Relaxed crystal structures

TiBr2 (P-3m1), relaxed in r2SCAN+U+rVV10:
{"group": "P-3m1", "cell": {"a": 3.894, "c": 6.213}, "sites": [["Ti", "1a", 0, 0, 0], ["Br", "2d", "1/3", "2/3", 0.2443]]}

TiBr2 (P-3m1), relaxed in r2SCANh:
{"group": "P-3m1", "cell": {"a": 3.875, "c": 6.512}, "sites": [["Ti", "1a", 0, 0, 0], ["Br", "2d", "1/3", "2/3", 0.2324]]}

InTiBr3 (C2/m), relaxed in r2SCAN+U+rVV10:
{"group": "C2/m", "cell": {"a": 12.486, "b": 7.342, "c": 6.673, "beta": 102.06}, "sites": [["In", "4i", 0.318, 0, 0.2832], ["Ti", "2a", 0, 0, 0], ["Ti", "2c", 0, 0, 0.5], ["Br", "4i", 0.1738, 0, 0.8214], ["Br", "8j", 0.0896, 0.2483, 0.2895]]}

MgInBr3 (C2/m), no spin, relaxed in r2SCAN+U+rVV10:
{"group": "C2/m", "cell": {"a": 12.442, "b": 7.333, "c": 6.567, "beta": 101.14}, "sites": [["In", "4i", 0.3204, 0, 0.2826], ["Mg", "2a", 0, 0, 0], ["Mg", "2c", 0, 0, 0.5], ["Br", "4i", 0.1702, 0, 0.8181], ["Br", "8j", 0.0891, 0.2449, 0.2864]]}

TiVBr6 (P42/m), relaxed in r2SCAN+U+rVV10:
{"group": "P4_2/m", "cell": {"a": 6.313, "c": 11.716}, "sites": [["V", "2a", 0, 0, 0], ["Ti", "2c", 0, 0.5, 0], ["Br", "4j", 0.3182, 0.2573, 0], ["Br", "8k", 0.8363, 0.2628, 0.1492]]}

CrTiBr6 (P42/m), relaxed in r2SCAN+U+rVV10:
{"group": "P4_2/m", "cell": {"a": 6.285, "c": 12.13}, "sites": [["Cr", "2a", 0, 0, 0], ["Ti", "2c", 0, 0.5, 0], ["Br", "4j", 0.3179, 0.241, 0], ["Br", "8k", 0.8385, 0.2454, 0.1434]]}

TiWBr6 (P42/m), relaxed in r2SCAN+U+rVV10:
{"group": "P4_2/m", "cell": {"a": 6.392, "c": 11.908}, "sites": [["W", "2a", 0, 0, 0], ["Ti", "2c", 0, 0.5, 0], ["Br", "4j", 0.3207, 0.2522, 0], ["Br", "8k", 0.8362, 0.2563, 0.1488]]}

Cs3Ti2Br9 (P63/mmc), relaxed in r2SCAN+U+rVV10:
{"group": "P6_3/mmc", "cell": {"a": 7.583, "c": 18.644}, "sites": [["Cs", "2b", 0, 0, 0.25], ["Cs", "4f", "1/3", "2/3", 0.0769], ["Ti", "4f", "1/3", "2/3", 0.8417], ["Br", "6h", 0.5072, 0.0144, 0.25], ["Br", "12k", 0.8298, 0.6596, 0.0881]]}
